Relaxed structures: Fm-3m Pd(100) on Cmc21 Bi2GeO5(110)

6 cells of Pd(100) on 1 of Bi2GeO5(110), with [011] along [001]; the film is strained by +0.4% and −2.8% in the plane and +1.9% along its normal. The learned potential PET-MAD placed the film on the substrate, for up to three pairs of terminations. DFT then relaxed up to 6 Å on each side of the interface, with the rest of the substrate held and the rest of the film rigid, and the same atoms of each slab alone.

The interface (Bi16Ge8O40Pd36), relaxed in r2SCAN+rVV10:
100
Lattice="5.356 0 0 0 8.3015 0 0 0 44.8" pbc="T T F"
Bi 4.975 4.072 6.657
O 3.476 5.552 7.031
O 3.787 2.497 7.24
O 0.701 3.326 8.268
Ge 2.99 6.582 8.344
O 3.189 8.277 8.338
Bi 5.094 1.25 8.461
O 1.252 6.256 8.649
Bi 2.475 3.513 9.733
O 3.907 5.916 9.743
Ge 0.277 6.038 10.141
O 4.147 1.88 10.259
O 1.452 1.786 10.457
O 0.794 4.546 10.834
O 0.457 7.396 11.191
Bi 2.665 0.076 11.325
Bi 5.35 2.529 12.003
O 3.13 3.69 12.037
O 4.139 0.833 12.895
O 1.461 0.799 12.994
O 3.13 6.559 13.041
Ge 2.844 4.867 13.274
Bi 0.017 7.514 13.682
O 1.132 4.69 13.779
O 3.81 4.366 14.707
Bi 2.695 1.542 14.804
Ge 0.166 4.189 15.213
O 0.452 2.497 15.446
O 4.139 8.257 15.493
O 1.461 8.222 15.591
O 0.452 5.366 16.45
Bi 2.695 6.513 16.544
Bi 0.017 0.732 17.119
O 3.13 1.878 17.213
O 4.139 7.324 18.071
O 3.13 4.748 18.217
O 1.461 7.289 18.17
Ge 2.844 3.056 18.45
Bi 0.017 5.703 18.858
O 1.132 2.879 18.955
O 3.81 2.554 19.883
Bi 2.695 8.032 19.98
Ge 0.166 2.378 20.389
O 0.452 0.685 20.622
O 4.139 6.446 20.669
O 1.461 6.411 20.767
O 0.483 3.545 21.635
Bi 2.682 4.744 21.802
O 3.166 0.111 22.228
Bi 5.354 7.262 22.259
O 4.139 5.577 23.374
Ge 2.843 1.19 23.522
O 3.127 2.892 23.46
O 1.503 5.549 23.469
O 1.145 0.918 23.99
Bi 0.034 3.974 24.185
O 3.841 0.436 24.817
Bi 2.711 6.199 25.308
Ge 0.15 0.575 25.445
O 4.067 4.551 25.923
O 1.419 4.586 26.021
O 0.616 7.341 26.079
O 0.163 2.03 26.381
Bi 2.725 2.836 26.36
Pd 3.995 4.54 28.223
Pd 1.281 4.558 28.233
Pd 1.255 7.282 28.205
Pd 3.923 7.266 28.268
Pd 1.306 1.686 28.428
Pd 4 1.671 28.438
Pd 2.615 0.309 30.325
Pd 5.303 0.289 30.348
Pd 2.644 3.154 30.303
Pd 5.32 3.162 30.306
Pd 2.607 5.885 30.264
Pd 5.294 5.873 30.273
Pd 1.294 1.732 32.274
Pd 3.971 1.731 32.276
Pd 1.291 4.503 32.284
Pd 3.967 4.501 32.286
Pd 1.286 7.246 32.298
Pd 3.959 7.244 32.288
Pd 2.628 0.341 34.259
Pd 5.306 0.341 34.259
Pd 2.628 3.108 34.259
Pd 5.306 3.108 34.259
Pd 2.628 5.875 34.259
Pd 5.306 5.875 34.259
Pd 1.285 1.719 36.231
Pd 3.963 1.719 36.231
Pd 1.285 4.486 36.231
Pd 3.963 4.486 36.231
Pd 1.285 7.254 36.231
Pd 3.963 7.254 36.231
Pd 2.624 0.337 38.192
Pd 5.302 0.337 38.192
Pd 2.624 3.104 38.192
Pd 5.302 3.104 38.192
Pd 2.624 5.871 38.192
Pd 5.302 5.871 38.192

The strained slab of Fm-3m Pd(100) alone (Pd36), relaxed in r2SCAN+rVV10:
36
Lattice="5.356 0 0 0 8.3015 0 0 0 23.04" pbc="T T F"
Pd 1.321 1.709 6.607
Pd 4 1.708 6.607
Pd 1.319 4.476 6.61
Pd 3.998 4.476 6.608
Pd 1.328 7.242 6.604
Pd 4.005 7.242 6.606
Pd 2.66 0.325 8.563
Pd 5.338 0.322 8.564
Pd 2.658 3.09 8.566
Pd 5.335 3.09 8.566
Pd 2.659 5.86 8.565
Pd 5.337 5.859 8.567
Pd 1.318 1.706 10.537
Pd 3.996 1.705 10.536
Pd 1.318 4.473 10.536
Pd 3.996 4.473 10.536
Pd 1.321 7.241 10.536
Pd 3.998 7.239 10.536
Pd 2.658 0.321 12.502
Pd 5.336 0.321 12.502
Pd 2.658 3.088 12.502
Pd 5.336 3.088 12.502
Pd 2.658 5.855 12.502
Pd 5.336 5.855 12.502
Pd 1.314 1.699 14.475
Pd 3.992 1.699 14.475
Pd 1.314 4.467 14.475
Pd 3.992 4.467 14.475
Pd 1.314 7.234 14.475
Pd 3.992 7.234 14.475
Pd 2.653 0.317 16.436
Pd 5.331 0.317 16.436
Pd 2.653 3.084 16.436
Pd 5.331 3.084 16.436
Pd 2.653 5.851 16.436
Pd 5.331 5.851 16.436
